Relaxed surfaces of BeB2S4 (P42/m)

Miller indices refer to the conventional cell with roughly a = 7.7 Å, c = 5.5 Å. A slab's termination, or an adsorbate's site, needn't be the most stable one. Unless it was free, the lattice is the bulk crystal's, which may come from another functional.

A (101) slab (12 B, 6 Be and 24 S atoms), relaxed in r2SCAN with the first 14 atoms held:
42
Lattice="7.9055 0 0 0 9.5619 0 0 0 25.5439" pbc="T T F"
S 1.087 1.999 11.247
Be 0 3.782 11.66
S 4.429 5.676 11.998
B 0.364 0.62 12.185
S 1.242 5.437 12.161
S 6.53 0.152 12.504
B 2.91 4.84 12.567
B 4.996 4.238 12.977
S 1.376 8.926 13.04
S 6.663 3.641 13.383
B 7.541 8.457 13.359
S 3.477 3.401 13.546
Be 0 5.295 13.884
S 6.819 7.079 14.297
S 0.006 8.335 6.14
S 7.582 5.228 6.904
S 3.822 0.233 7.196
B 7.853 7.007 7.313
Be 7.824 0.252 7.419
S 1.056 1.937 7.652
B 2.812 1.576 7.905
B 4.902 1.15 8.355
B 7.554 5.313 8.716
S 3.928 2.575 8.944
S 6.513 0.617 8.977
S 0.101 7.012 9.16
Be 7.83 2.212 9.455
S 6.915 4.031 9.831
S 0.99 5.047 15.713
Be 0.075 6.865 16.089
S 7.804 2.066 16.384
S 3.978 6.503 16.6
S 1.393 8.461 16.567
B 0.352 3.765 16.828
B 3.004 7.928 17.189
B 5.094 7.502 17.639
S 6.849 7.141 17.892
Be 0.082 8.825 18.125
B 0.052 2.071 18.231
S 4.084 8.845 18.348
S 0.323 3.85 18.64
S 7.899 0.742 19.404
